Relaxed structures: amorphous SiO2/HfO2 with an oxide layer of 75% Ca and 25% Ge

Each slab has the added oxide between SiO2 below and HfO2 above. Learned potentials melted, quenched and relaxed it. DFT then relaxed only its middle, for up to 12 steps.

A slab (Ca6Ge2Hf24O106Si24), relaxed in r2SCAN:
162
Lattice="10.5 0 0 0 10.5 0 0 0 29" pbc="T T F"
O 8.34 2.939 5.396
O 9.342 5.638 5.635
O 2.795 9.296 5.826
O 4.373 0.968 5.984
O 0.444 3.66 5.994
O 0.24 7.899 5.959
Si 9.357 4.074 6.082
O 2.63 5.498 6.1
O 7.881 7.636 6.356
O 5.598 9.187 6.406
O 5.832 3.13 6.524
Si 9.432 7.019 6.503
Si 4.148 9.952 6.531
O 2.979 3.093 6.6
Si 1.805 4.212 6.725
O 5.072 6.774 6.693
Si 1.552 8.604 6.699
Si 4.413 2.364 6.832
Si 7.42 2.819 6.804
Si 6.339 7.835 6.97
Si 3.541 6.37 7.148
O 8.438 3.956 7.48
O 2.469 7.542 7.563
O 0.802 9.751 7.562
O 7.462 1.465 7.737
O 9.897 6.681 8.043
O 3.784 10.035 8.124
O 1.189 4.68 8.182
O 4.423 2.023 8.42
O 3.766 5.393 8.423
O 6.7 7.83 8.548
Si 0.62 0.262 8.801
O 9.77 1.144 8.788
O 1.883 1.278 8.802
Si 3.447 0.871 8.985
Si 0.252 5.694 9.043
Si 8.202 1.289 9.192
O 7.711 10.208 9.524
Si 4.763 5.514 9.789
O 6.443 5.601 9.858
Si 7.184 8.702 9.879
O 9.441 5.204 10.014
O 1.26 6.446 10.057
O 8.41 7.623 10.243
O 0.692 9.935 10.182
O 3.802 0.508 10.487
Si 7.975 6.052 10.489
O 4.031 6.854 10.456
O 8.088 2.093 10.554
O 4.291 4.215 10.6
Si 2.476 6.907 11.001
O 6.305 8.643 11.206
O 2.289 8.427 11.53
O 5.86 2.435 11.644
Si 1.081 9.569 11.718
Si 3.51 0.857 12.015
Si 4.696 3.502 12.015
Si 7.373 2.085 12.061
O 7.97 5.881 12.078
O 3.458 2.431 12.34
O 2.588 5.979 12.3
O 1.985 0.336 12.384
Ca 9.792 4.516 12.404
O 10.341 9.244 12.604
Ca 4.623 8.143 12.737
Ca 8.248 8.438 12.831
O 4.591 0.015 12.861
O 7.213 0.653 12.879
O 8.193 3.142 12.901
O 5.134 4.494 13.141
O 1.267 3.905 13.351
Si 1.821 5.393 13.604
Si 5.96 0.089 13.824
O 0.454 6.267 13.784
Ca 7.075 4.998 14.093
Ca 1.449 1.828 14.219
O 6.296 9.06 14.194
O 3.425 8.503 14.641
O 8.347 7.146 14.688
O 2.89 5.568 14.828
O 5.519 0.979 15.076
O 3.318 2.766 15.194
O 9.157 4.551 15.244
O 7.348 2.728 15.537
Hf 9.902 6.48 15.478
O 10.027 1.992 15.675
O 5.565 4.733 15.848
Si 8.848 3.101 15.899
Hf 5.351 2.742 16.032
Ge 2.729 4.235 15.953
O 1.558 0.391 16.056
O 0.526 8.164 16.092
Hf 2.458 9.062 16.108
O 1.072 4.665 16.428
Ca 5.949 8.199 16.622
O 7.313 6.257 17.205
O 4.012 9.617 17.326
Hf 0.247 1.091 17.44
O 3.634 3.783 17.413
O 9.02 3.218 17.589
Ge 5.986 5.114 17.61
O 9.427 10.032 17.635
O 4.73 6.398 17.784
O 9.861 6.464 17.759
O 6.115 3.245 17.89
O 2.135 7.739 18.121
Hf 0.221 8.401 18.09
Hf 0.22 4.508 18.271
O 1.201 2.638 18.409
O 1.357 10.147 18.586
O 7.166 8.449 18.713
O 6.883 1.148 19.122
Hf 8.117 6.626 19.07
Hf 3.284 9.994 19.124
O 1.813 5.055 19.249
Hf 3.351 6.521 19.216
Hf 7.739 2.971 19.254
Hf 3.018 3.22 19.254
O 6.886 4.998 19.315
Hf 8.123 10.167 19.267
O 3.86 1.366 19.585
O 9.399 1.375 19.64
O 9.371 4.768 19.737
O 9.536 8.262 19.731
O 4.237 4.736 19.815
O 4.157 8.316 19.806
O 2.96 3.069 21.371
O 8.212 3.069 21.361
O 2.962 6.568 21.372
O 8.213 6.569 21.361
O 2.96 10.071 21.372
O 8.211 10.07 21.362
O 0.239 3.066 21.562
O 5.486 3.064 21.567
O 0.24 6.566 21.56
O 5.487 6.564 21.565
O 0.238 10.064 21.563
O 5.486 10.065 21.567
Hf 9.626 1.315 21.846
Hf 9.625 4.815 21.846
Hf 9.626 8.315 21.846
Hf 4.373 1.315 21.858
Hf 4.373 4.814 21.858
Hf 4.375 8.314 21.857
Hf 6.962 3.064 22.948
Hf 6.962 6.563 22.947
Hf 6.962 10.063 22.948
Hf 1.708 3.064 22.954
Hf 1.708 6.564 22.954
Hf 1.708 10.064 22.954
O 3.003 1.318 23.331
O 8.255 1.317 23.319
O 3.003 4.815 23.33
O 8.255 4.817 23.317
O 3.003 8.317 23.328
O 8.255 8.316 23.316
O 0.562 1.315 23.374
O 5.816 1.314 23.38
O 0.561 4.816 23.376
O 5.815 4.814 23.379
O 0.561 8.313 23.376
O 5.815 8.313 23.379

A slab (Ca6Ge2Hf24O106Si24), relaxed in r2SCAN:
162
Lattice="10.5 0 0 0 10.5 0 0 0 29" pbc="T T F"
O 6.88 1.986 5.424
O 9.453 3.037 5.413
O 0.9 5.006 5.517
O 8.8 5.603 5.638
O 7.811 8.13 5.659
O 8.746 0.333 5.797
O 3.539 5.602 5.815
O 6.226 5.941 5.917
Si 8.409 1.913 6
Si 9.922 4.499 6.033
O 1.839 7.519 6.028
O 4.389 0.881 6.076
O 4.967 3.49 6.122
Si 5.539 1.998 6.346
Si 2.026 5.938 6.281
Si 7.684 6.596 6.26
O 10.185 8.838 6.346
O 2.057 10.131 6.328
Si 4.941 5.082 6.433
Si 8.664 9.329 6.407
Si 1.22 8.806 6.77
Si 3.386 0.126 7.117
O 8.416 2.32 7.571
O 10.035 4.465 7.662
O 3.985 9.291 7.803
O 5.978 1.661 7.892
O 1.813 5.718 7.882
O 7.998 6.759 7.875
O 8.048 9.364 7.927
O 4.933 5.23 8.037
O 3.024 1.074 8.361
O 1.264 8.725 8.392
O 1.68 3.224 8.459
Si 0.859 4.606 8.576
O 5.887 7.891 8.586
Si 7.259 2.281 8.686
Si 7.469 8.053 8.727
Si 4.512 8.521 9.104
Si 2.811 2.377 9.234
O 6.757 3.698 9.284
Si 5.271 4.367 9.359
O 4.155 3.211 9.499
O 10.214 10.461 9.49
Si 0.738 9.223 9.818
O 7.868 1.334 9.861
O 3.687 7.399 9.906
O 0.412 4.993 10.099
O 4.72 9.816 10.107
O 7.863 7.925 10.256
Si 9.2 0.712 10.509
O 2.222 1.876 10.63
O 5.24 5.357 10.638
O 10.379 8.115 10.667
O 1.916 9.659 10.822
Si 4 6.335 11.117
O 2.689 5.397 11.162
O 10.043 1.857 11.25
Si 8.932 8.398 11.345
Si 1.186 5.024 11.535
O 8.814 10.047 11.62
Si 5.133 10.262 11.6
O 5.639 1.356 11.677
Si 1.084 2.02 11.745
O 6.228 9.224 12.075
O 1.136 3.549 12.204
Si 2.175 9.92 12.416
O 4.383 6.929 12.541
O 3.794 10.22 12.624
O 1.428 0.849 12.816
O 0.631 5.916 12.81
O 8.603 7.804 12.802
Ge 6.216 2.107 13.18
O 7.536 3.259 13.242
O 1.703 8.738 13.354
Ca 6.37 6.484 13.537
Hf 7.464 9.484 13.752
O 2.656 4.744 14.05
O 4.88 2.818 14.059
O 6.464 0.687 14.166
Si 1.075 5.147 14.255
Ca 10.383 8 14.445
O 10.456 4.03 14.547
Ca 3.379 7.454 14.531
O 6.199 8.419 14.685
Hf 8.539 3.754 14.935
Ca 4.18 0.55 15.068
O 8.814 9.345 15.188
O 7.618 5.489 15.303
Hf 3.89 3.927 15.359
O 4.894 5.766 15.379
O 1.167 6.303 15.436
O 2.796 2.255 15.822
O 7.965 2.195 15.897
O 2.856 9.368 15.851
Ca 7.105 9.424 16.788
Hf 6.303 5.669 16.902
O 5.293 3.773 16.957
O 5.606 0.748 17.118
O 10.411 3.833 17.146
O 2.464 4.579 17.167
O 0.741 0.576 17.321
O 5.929 7.614 17.276
O 0.406 7.664 17.302
Hf 1.539 2.514 17.357
Hf 6.845 2.428 17.537
Ge 1.502 6.091 17.46
Hf 1.84 9.241 17.47
O 7.657 4.273 17.678
O 2.864 7.207 17.821
O 8.681 9.489 18.434
O 3.111 2.005 18.533
O 8.504 2.095 18.709
O 3.358 9.544 18.675
Hf 9.403 4.184 18.772
O 8.638 6.156 18.809
Hf 4.675 7.78 18.798
Hf 9.875 0.628 18.875
Hf 4.572 0.665 18.873
Ca 4.063 4.051 18.894
Hf 9.637 7.787 18.894
O 0.703 5.756 19.089
O 5.439 5.895 19.083
O 5.783 2.312 19.335
O 0.519 2.411 19.296
O 5.808 9.413 19.343
O 0.601 9.372 19.36
O 9.9 4.129 20.946
O 9.898 7.632 20.946
O 4.652 0.636 20.954
O 9.901 0.633 20.95
O 4.65 4.133 20.954
O 4.65 7.634 20.953
O 1.931 0.632 21.145
O 7.181 0.638 21.148
O 1.931 4.135 21.141
O 7.179 4.136 21.148
O 1.93 7.633 21.146
O 7.18 7.637 21.153
Hf 0.816 2.383 21.427
Hf 6.065 2.386 21.437
Hf 0.817 5.882 21.428
Hf 6.068 5.886 21.438
Hf 0.818 9.383 21.43
Hf 6.068 9.387 21.436
Hf 3.403 0.633 22.537
Hf 8.655 0.635 22.537
Hf 3.401 4.133 22.537
Hf 8.655 4.133 22.535
Hf 3.404 7.632 22.538
Hf 8.658 7.634 22.538
O 4.701 2.383 22.914
O 9.953 2.384 22.906
O 4.702 5.885 22.913
O 9.953 5.881 22.903
O 4.702 9.383 22.91
O 9.954 9.379 22.906
O 2.258 2.386 22.953
O 7.51 2.387 22.962
O 2.258 5.883 22.959
O 7.512 5.884 22.964
O 2.259 9.384 22.959
O 7.511 9.39 22.963

A slab (Ca6Ge2Hf24O106Si24), relaxed in r2SCAN:
162
Lattice="10.5 0 0 0 10.5 0 0 0 29" pbc="T T F"
O 8.882 0.385 5.145
O 0.942 1.291 5.238
O 3.593 0.827 5.372
O 0.524 9.231 5.367
O 6.196 0.616 5.457
O 0.556 6.672 5.599
Si 10.387 0.167 5.725
O 7.774 2.646 5.938
O 2.601 3.229 5.88
Si 7.65 1.052 5.991
Si 2.325 1.642 5.981
O 9.667 4.363 6.096
O 2.803 8.039 6.104
Si 1.197 8.036 6.22
O 5.389 7.23 6.287
Si 4.857 0.524 6.355
O 7.023 5.058 6.361
Si 8.195 3.984 6.717
O 4.294 5.002 6.692
Si 0.125 5.529 6.666
Si 5.708 5.776 6.949
Si 4.173 8.086 6.964
Si 2.924 4.26 7.095
O 4.696 9.592 7.057
O 10.269 0.291 7.335
O 1.544 5.079 7.326
O 7.701 0.554 7.543
O 2.305 1.253 7.584
O 4.858 1.587 7.613
O 9.619 6.216 7.759
O 0.794 8.129 7.817
O 8.791 8.791 8.239
Si 8.999 10.402 8.245
O 8.339 3.732 8.314
Si 3.509 1.893 8.491
O 3.242 3.494 8.5
O 5.988 5.991 8.536
O 3.883 7.493 8.458
Si 9.894 7.629 8.496
Si 5.048 6.895 9.486
O 9.283 0.368 9.773
Si 8.228 3.885 9.894
O 3.774 1.411 9.989
O 9.957 7.446 10.097
O 5.833 8.132 10.139
O 9.771 4.176 10.353
O 7.831 2.391 10.542
O 7.195 4.809 10.621
O 4.313 6.104 10.747
O 6.936 10.461 10.769
Si 8.268 0.885 10.96
Si 6.564 8.992 11.287
Si 3.571 2.1 11.453
Si 9.324 7.478 11.585
O 4.467 3.504 11.664
Si 10.283 4.812 11.748
O 1.145 5.543 11.654
O 7.922 8.235 11.743
O 2.063 2.309 11.755
Ca 2.306 7.319 11.905
Si 4.463 5.076 12.034
O 9.185 6.024 12.263
O 0.005 8.249 12.434
O 8.843 0.925 12.455
O 4.427 1.094 12.462
Ca 7.423 3.574 12.507
O 5.556 9.135 12.547
O 9.865 3.77 12.934
O 5.849 5.316 12.94
Ca 0.434 1.674 12.965
O 2.895 9.374 12.978
O 3.362 5.565 13.111
Si 4.347 10.068 13.107
Si 0.345 8.285 14.024
O 6.884 2.336 14.296
O 1.614 7.31 14.298
O 0.59 9.802 14.454
O 2.327 1.693 14.631
Ge 5.646 5.763 14.64
Ca 4.73 2.146 14.708
O 4.446 10.388 14.707
Ca 9.555 5.113 14.779
O 9.661 7.599 14.924
O 8.077 9.64 14.935
Hf 8.218 1.147 15.034
Hf 2.656 5.794 15.066
O 4.594 7.094 15.086
O 9.968 2.071 15.17
O 7.257 5.8 15.232
Hf 2.417 10.247 15.213
O 1.23 4.495 15.324
O 4.521 4.485 15.325
Si 8.878 8.688 15.919
Hf 1.196 2.55 16.094
O 2.991 9.05 16.75
O 1.686 0.652 16.904
O 7.819 1.031 16.94
O 8.753 4.792 16.967
O 8.064 7.711 16.969
O 9.865 9.321 17.043
O 5.551 2.283 17.131
O 2.902 6.271 17.089
Hf 4.516 7.827 17.081
O 2.885 3.167 17.195
Ge 7.527 6.023 17.187
O 5.762 9.341 17.175
Hf 4.715 3.984 17.388
O 5.775 5.893 17.424
O 0.312 3.008 17.924
Hf 6.246 0.432 18.087
O 0.096 6.424 18.225
Ca 9.584 1.103 18.58
Hf 9.528 8.102 18.691
Hf 2.469 10.106 18.688
O 4.172 0.824 18.846
Hf 9.703 4.537 18.808
O 8.104 6.318 19
Hf 2.038 6.578 18.984
O 3.811 8.026 18.964
Hf 2.159 2.987 19.13
O 3.861 4.499 19.102
O 1.142 8.501 19.114
O 8.028 9.855 19.107
O 8.338 3.035 19.248
O 1.441 1.117 19.442
O 1.246 4.708 19.567
O 5.751 9.91 20.2
O 5.715 2.86 20.274
O 5.678 6.385 20.377
O 9.167 8.083 20.721
O 9.117 1.075 20.833
O 9.191 4.81 20.788
O 3.159 6.445 20.841
Hf 4.739 1.118 20.905
O 3.265 2.798 20.887
Hf 4.796 4.63 20.924
Hf 4.725 8.14 20.885
O 3.272 9.863 20.853
Hf 7.649 2.884 21.145
Hf 7.649 6.388 21.145
Hf 7.649 9.885 21.148
O 6.759 1.135 21.77
O 0.734 2.875 21.802
O 6.761 4.635 21.763
O 0.733 6.381 21.804
O 6.758 8.135 21.772
O 0.733 9.879 21.813
Hf 10.171 1.133 22.518
Hf 10.173 4.634 22.505
Hf 10.171 8.133 22.514
O 3.811 1.131 22.691
Hf 2.485 2.88 22.738
O 3.813 4.635 22.69
Hf 2.486 6.382 22.74
O 3.815 8.133 22.701
Hf 2.486 9.879 22.743
O 8.957 2.883 22.864
O 8.955 6.377 22.86
O 8.954 9.879 22.871
O 1.446 1.133 23.587
O 1.446 4.628 23.578
O 1.445 8.128 23.585

A slab (Ca6Ge2Hf24O106Si24), relaxed in r2SCAN:
162
Lattice="10.5 0 0 0 10.5 0 0 0 29" pbc="T T F"
O 8.595 2.858 5.338
O 0.786 3.398 5.514
O 10.207 0.818 5.602
O 5.875 2.416 5.659
O 2.65 5.409 5.676
O 3.262 2.797 5.812
Si 10.053 2.413 5.94
O 3.583 8.041 5.886
O 1.741 9.798 5.878
O 4.184 0.282 6.098
Si 7.246 3.088 6.239
Si 2.167 3.931 6.217
Si 4.482 1.883 6.343
O 9.866 8.601 6.296
O 5.073 6.066 6.45
Si 0.245 10.005 6.412
O 7.181 4.684 6.521
Si 3.532 6.531 6.49
O 7.477 7.368 6.487
Si 3.209 9.513 6.473
Si 6.567 6.095 7.024
Si 8.673 8.107 7.32
O 10.048 2.59 7.55
O 7.49 2.323 7.648
O 4.572 2.184 7.932
O 2.063 4.099 7.851
O 2.935 6.519 8.01
O 0.291 10.341 8.002
O 3.147 9.309 8.076
O 8.343 9.506 8.115
Si 8.811 2.454 8.57
O 6.499 6.269 8.645
O 8.938 7.068 8.589
Si 2.335 5.307 8.922
Si 9.527 10.202 9.012
Si 4.235 2.964 9.386
O 8.933 1.18 9.502
O 8.883 3.783 9.461
O 3.683 4.558 9.617
Si 7.695 6.756 9.608
Si 3.031 8.911 9.647
O 1.03 5.564 9.75
O 3.029 2.161 10.09
O 1.86 7.892 10.088
O 4.411 8.184 10.14
O 5.602 2.825 10.264
O 7.076 8.052 10.395
O 9.798 9.673 10.474
O 2.642 10.182 10.536
O 7.892 5.7 10.795
Si 0.926 6.814 10.806
Si 8.686 4.328 10.955
Si 5.627 8.127 11.201
Si 2.771 1.097 11.268
O 9.973 7.064 11.251
Si 6.129 2.893 11.83
O 7.74 3.299 11.755
O 10.08 4.292 11.762
Ca 8.742 8.563 12.002
O 5.729 9.521 11.963
O 1.472 1.568 12.119
Ca 9.022 1.311 12.194
O 1.607 6.106 12.167
O 5.586 6.845 12.213
O 3.982 1.005 12.303
O 6.466 1.396 12.444
O 5.239 3.816 12.724
Ca 3.733 5.312 12.722
Si 5.32 0.294 12.902
Si 0.516 5.04 12.862
O 1.599 3.929 13.392
Si 1.25 2.302 13.612
O 8.663 10.199 13.649
O 7.259 8.055 13.849
O 10.196 2.073 13.9
O 10.063 5.73 13.936
Ge 5.883 6.973 14.108
O 4.17 6.952 14.296
O 5.159 10.411 14.409
Si 8.194 9.098 14.726
O 2.081 1.67 14.808
O 9.69 8.35 14.89
Ge 10.126 6.718 15.395
Ca 0.116 0.408 15.519
O 6.449 6.035 15.452
Ca 3.727 0.637 15.934
O 1.253 6.523 15.997
Ca 3.222 7.815 16.087
O 7.59 9.582 16.082
O 1.9 9.598 16.299
O 9.063 6.141 16.591
Hf 7.211 5.815 17.342
O 4.881 8.714 17.486
O 8.102 3.983 17.628
O 0.191 0.891 17.834
O 5.372 1.046 17.76
O 7.929 0.998 17.833
O 2.691 1.155 17.882
O 0.221 4.257 17.883
O 5.62 4.383 17.863
Hf 6.727 9.729 17.909
Hf 1.111 6.136 18.037
O 10.488 8.033 18.015
O 7.337 7.754 18.066
O 2.651 4.71 18.239
Hf 6.794 2.598 18.274
O 2.576 7.518 18.34
Hf 1.405 9.64 18.256
Hf 1.553 2.762 18.418
Hf 4.246 8.146 19.331
Hf 9.299 0.849 19.385
Hf 4.081 0.972 19.394
Hf 9.284 4.292 19.366
Hf 4.284 4.416 19.375
O 8.112 5.913 19.375
Hf 9.028 7.798 19.391
O 8.152 9.638 19.467
O 2.937 9.75 19.579
O 8.149 2.622 19.784
O 2.984 2.734 19.789
O 0.138 6.122 19.835
O 4.995 6.271 19.795
O 5.49 9.768 19.827
O 0.21 2.614 19.884
O 5.463 2.675 19.86
O 0.16 9.787 19.92
O 4.237 0.946 21.53
O 9.487 0.951 21.524
O 4.233 4.449 21.527
O 9.482 4.451 21.525
O 4.236 7.949 21.53
O 9.485 7.943 21.527
O 1.513 0.944 21.726
O 6.765 0.946 21.716
O 1.511 4.446 21.73
O 6.76 4.446 21.718
O 1.513 7.939 21.728
O 6.762 7.946 21.718
Hf 0.398 2.695 22.011
Hf 5.647 2.695 22.008
Hf 0.396 6.192 22.017
Hf 5.646 6.195 22.007
Hf 0.4 9.693 22.011
Hf 5.646 9.696 22.012
Hf 2.984 0.943 23.115
Hf 8.234 0.946 23.107
Hf 2.985 4.443 23.116
Hf 8.231 4.445 23.108
Hf 2.984 7.942 23.117
Hf 8.231 7.944 23.109
O 1.835 2.694 23.542
O 4.277 2.694 23.481
O 7.084 2.695 23.534
O 9.525 2.697 23.48
O 1.837 6.192 23.548
O 4.28 6.195 23.484
O 7.084 6.196 23.533
O 9.526 6.194 23.489
O 1.835 9.691 23.54
O 4.277 9.697 23.487
O 7.085 9.696 23.535
O 9.526 9.698 23.477

A slab (Ca6Ge2Hf24O106Si24), relaxed in r2SCAN:
162
Lattice="10.5 0 0 0 10.5 0 0 0 29" pbc="T T F"
O 2.804 2.815 5.479
O 8.186 3.61 5.46
O 5.684 2.677 5.627
O 4.209 0.537 5.69
O 9.304 6.249 5.717
O 7.726 0.898 5.844
O 0.268 4.088 5.8
O 0.856 7.983 5.902
Si 4.201 2.12 6.052
Si 7.235 2.443 6.135
Si 9.264 4.665 6.134
O 8.827 8.846 6.143
O 6.186 9.282 6.123
O 3.549 8.567 6.21
Si 1.425 3.113 6.371
Si 9.853 7.605 6.453
Si 4.667 9.713 6.511
Si 7.643 9.903 6.536
O 0.707 1.694 6.765
Si 2.077 8.446 6.885
O 1.689 9.894 7.49
O 4.124 2.274 7.658
O 8.797 4.752 7.688
O 7.365 2.613 7.757
O 1.978 3.761 7.756
Si 0.971 0.713 8.047
O 2.145 7.383 8.118
O 10.065 7.369 8.079
O 4.688 10.034 8.099
O 7.71 10.076 8.146
Si 2.926 2.761 8.625
Si 7.881 3.848 8.675
O 10.11 0.345 8.81
O 1.993 1.491 9.055
Si 0.854 7.152 9.083
Si 8.63 0.15 9.309
O 6.869 4.869 9.374
Si 4.838 10.246 9.717
O 0.824 5.692 9.761
O 8.608 3.018 9.899
O 3.545 3.404 9.93
O 5.085 1.293 10.065
O 0.779 8.265 10.249
O 6.045 9.236 10.156
O 8.903 6.157 10.523
O 3.57 9.781 10.647
O 8.304 0.278 10.806
Si 7.347 5.611 10.756
Si 4.472 2.544 11.004
O 6.263 6.745 10.984
Si 10.336 5.547 11.05
Si 8.748 3.374 11.522
Si 6.282 8.284 11.462
O 10.23 4.044 11.612
O 5.561 3.422 11.665
Si 0.943 8.001 11.844
O 7.71 4.549 11.934
O 7.771 8.54 12.004
O 3.395 1.99 12.091
O 0.482 6.481 12.21
Si 3.618 9.287 12.2
O 2.437 8.2 12.333
Si 7.855 0.677 12.453
O 8.628 2.112 12.477
O 5.056 8.592 12.482
O 10.421 8.957 12.615
O 6.335 0.572 12.734
Si 8.887 8.683 13.201
O 3.376 10.325 13.422
Si 3.316 1.503 13.639
O 8.649 10.275 13.595
Ca 5.732 3.864 13.839
O 5.679 6.219 13.853
O 8.79 7.419 14.109
O 1.941 1.93 14.321
O 2.624 6.165 14.511
O 4.558 1.873 14.602
O 7.703 4.044 14.817
Ca 5.535 10.237 14.767
Ca 0.51 0.237 14.922
Ge 4.289 6.529 14.875
Ca 0.534 6.789 14.923
Ca 7.385 6.305 15.411
O 4.677 8.188 15.541
Ge 9.066 3.465 15.639
Ca 2.308 3.865 15.596
O 10.259 4.78 15.645
O 9.729 1.87 15.694
O 0.006 8.753 15.653
O 4.548 4.958 15.773
O 6.074 10.395 17.143
O 0.891 0.052 17.33
O 8.736 3.497 17.441
O 0.87 6.748 17.367
O 6.143 6.709 17.358
O 8.827 6.814 17.385
O 3.482 3.202 17.473
O 0.812 3.343 17.519
O 6.014 3.26 17.495
O 3.612 10.324 17.458
O 8.88 10.337 17.544
O 3.611 6.792 17.589
Hf 10.162 8.641 17.576
Hf 4.801 8.527 17.652
Hf 4.872 1.549 17.824
Hf 10.146 1.569 17.849
Hf 4.878 5.03 17.805
Hf 10.199 5.15 17.867
Hf 7.462 10.272 18.941
Hf 7.394 3.321 19.027
Hf 7.497 6.839 18.966
Hf 2.214 6.863 19
O 6.305 8.587 19.048
Hf 2.233 10.348 18.957
Hf 2.204 3.308 19.054
O 1.095 8.629 19.057
O 6.315 1.488 19.238
O 1.082 1.566 19.327
O 1.11 5.106 19.308
O 6.361 5.073 19.265
O 8.834 1.66 19.418
O 3.614 4.997 19.446
O 8.874 5.097 19.443
O 8.821 8.539 19.415
O 3.602 8.596 19.416
O 3.632 1.558 19.45
O 2.453 3.318 21.113
O 7.704 3.326 21.116
O 2.459 6.824 21.112
O 7.707 6.822 21.118
O 2.457 10.329 21.116
O 7.708 10.323 21.117
O 4.982 3.321 21.31
O 10.232 3.324 21.312
O 4.984 6.824 21.314
O 10.234 6.822 21.306
O 4.986 10.323 21.307
O 10.234 10.323 21.314
Hf 3.867 1.572 21.6
Hf 9.12 1.572 21.6
Hf 3.871 5.072 21.596
Hf 9.118 5.073 21.601
Hf 3.872 8.574 21.598
Hf 9.12 8.572 21.601
Hf 1.205 3.321 22.7
Hf 6.453 3.322 22.7
Hf 1.206 6.821 22.695
Hf 6.457 6.822 22.703
Hf 1.206 10.322 22.702
Hf 6.455 10.322 22.7
O 0.057 1.573 23.128
O 2.499 1.574 23.076
O 5.306 1.572 23.127
O 7.747 1.575 23.071
O 0.059 5.075 23.126
O 2.5 5.072 23.066
O 5.308 5.072 23.125
O 7.75 5.074 23.076
O 0.059 8.57 23.127
O 2.5 8.574 23.068
O 5.309 8.576 23.128
O 7.75 8.572 23.074

A slab (Ca6Ge2Hf24O106Si24), relaxed in r2SCAN:
162
Lattice="10.5 0 0 0 10.5 0 0 0 29" pbc="T T F"
O 7.322 1.73 5.472
O 6.641 9.567 5.551
O 9.236 10.458 5.58
O 7.495 7.1 5.738
O 0.609 8.67 5.697
O 7.77 4.581 5.79
O 1.306 0.767 5.94
Si 7.697 0.242 6.024
O 10.034 6.24 6.003
O 4.83 7.526 6.139
O 2.22 6.694 6.197
Si 0.179 10.134 6.235
Si 6.352 8.117 6.284
O 3.028 2.708 6.41
Si 7.357 3.101 6.378
Si 8.454 5.959 6.38
O 4.219 4.967 6.5
Si 0.727 7.261 6.497
Si 3.73 6.478 6.764
O 5.844 3.1 6.995
Si 1.938 1.7 7.112
Si 4.263 3.494 7.167
O 8.655 2.882 7.307
O 7.672 0.173 7.658
O 0.671 2.4 7.913
O 6.643 8.289 7.866
O 0.143 10.117 7.865
O 8.443 6.073 8.013
O 0.541 7.594 8.098
O 2.887 0.908 8.199
O 3.634 6.554 8.361
Si 9.725 2.888 8.494
Si 7.491 9.409 8.667
O 3.903 3.24 8.759
Si 0.024 8.908 8.946
O 10.012 4.357 9.129
O 8.898 8.797 9.149
Si 3.444 1.828 9.462
Si 8.986 5.553 9.476
O 9.125 2.009 9.701
Si 3.267 6.874 9.846
O 6.562 9.767 9.907
O 1.973 6.032 10.046
O 4.651 1.078 10.227
O 7.715 5.055 10.374
O 0.576 9.227 10.411
O 2.25 2.224 10.495
O 9.951 6.427 10.463
O 3.996 7.789 10.826
Si 5.928 0.338 10.906
Si 8.653 1.851 11.239
Si 0.844 5.976 11.239
O 7.106 1.379 11.258
O 0.952 4.364 11.562
Si 2.108 3.266 11.741
O 9.743 0.763 11.8
Si 0.219 9.918 11.867
O 3.631 3.797 11.959
Si 7.725 4.711 11.993
O 8.552 3.237 12.119
O 5.493 10.059 12.259
O 1.747 10.393 12.262
O 1.252 6.933 12.414
O 6.168 4.402 12.519
O 8.359 5.811 12.909
Ca 3.549 8.373 12.992
O 1.669 2.457 13.091
Si 4.647 4.339 13.105
O 10.206 9.104 13.135
Si 1.895 0.899 13.526
O 4.041 5.769 13.581
O 7.849 9.918 13.633
Si 6.275 10.014 13.739
O 3.448 0.693 13.892
Ca 10.014 6.845 14.052
O 6.141 1.069 14.311
O 4.757 3.288 14.382
O 5.494 8.846 14.523
O 0.993 5.183 14.55
O 0.853 0.65 14.692
Ge 2.541 5.944 14.756
Hf 9.45 10.211 14.809
Ge 4.586 1.593 14.869
Ca 7.407 3.184 14.936
O 2.632 7.67 14.935
Ca 0.56 3.089 15.435
Ca 6.769 7.026 15.432
O 8.929 1.585 15.475
O 8.205 5.181 15.639
O 9.049 8.48 15.659
O 3.197 4.957 16.002
O 4.406 0.918 16.418
Ca 3.665 8.654 16.813
O 1.827 2.702 17.227
O 7.224 3.025 17.174
O 5.118 6.779 17.244
O 9.849 3.42 17.418
O 7.529 10.27 17.385
O 10.103 10.403 17.358
Hf 8.737 5.197 17.539
O 10.132 6.759 17.496
O 7.634 7.077 17.466
Hf 8.663 1.582 17.628
O 4.498 3.439 17.813
Hf 3.67 5.408 17.847
Hf 8.971 8.614 17.754
O 2.526 10.255 17.938
Hf 3.369 1.685 18.021
O 2.529 7.168 18.032
Hf 0.807 3.308 18.947
Hf 6.171 3.311 18.926
Hf 0.904 0.021 18.989
O 2.068 4.897 19.017
O 7.318 5.041 18.955
Hf 0.924 6.662 19.02
Hf 6.248 6.958 18.974
Hf 6.407 10.278 19.109
O 7.402 1.614 19.257
O 10.02 1.598 19.348
O 10.471 8.626 19.348
O 5.036 8.712 19.291
O 4.897 1.427 19.412
O 7.644 8.654 19.388
O 10.078 5.059 19.466
O 4.911 5.303 19.51
O 2.041 1.712 19.554
O 0.801 3.364 21.126
O 6.049 3.369 21.119
O 0.802 6.87 21.125
O 6.05 6.866 21.117
O 0.802 10.366 21.129
O 6.051 10.366 21.119
O 3.52 3.367 21.311
O 8.775 3.368 21.319
O 3.524 6.868 21.319
O 8.773 6.87 21.313
O 3.523 10.37 21.312
O 8.776 10.367 21.319
Hf 4.64 1.619 21.598
Hf 9.892 1.618 21.611
Hf 4.637 5.117 21.6
Hf 9.887 5.12 21.604
Hf 4.64 8.619 21.598
Hf 9.892 8.617 21.61
Hf 2.054 3.366 22.709
Hf 7.301 3.367 22.705
Hf 2.054 6.867 22.709
Hf 7.301 6.867 22.704
Hf 2.058 10.367 22.71
Hf 7.304 10.366 22.705
O 0.759 1.619 23.086
O 3.203 1.617 23.128
O 6.008 1.62 23.072
O 8.448 1.617 23.131
O 0.756 5.121 23.077
O 3.198 5.113 23.129
O 6.003 5.118 23.076
O 8.446 5.12 23.128
O 0.762 8.616 23.084
O 3.204 8.62 23.128
O 6.008 8.618 23.073
O 8.45 8.615 23.132
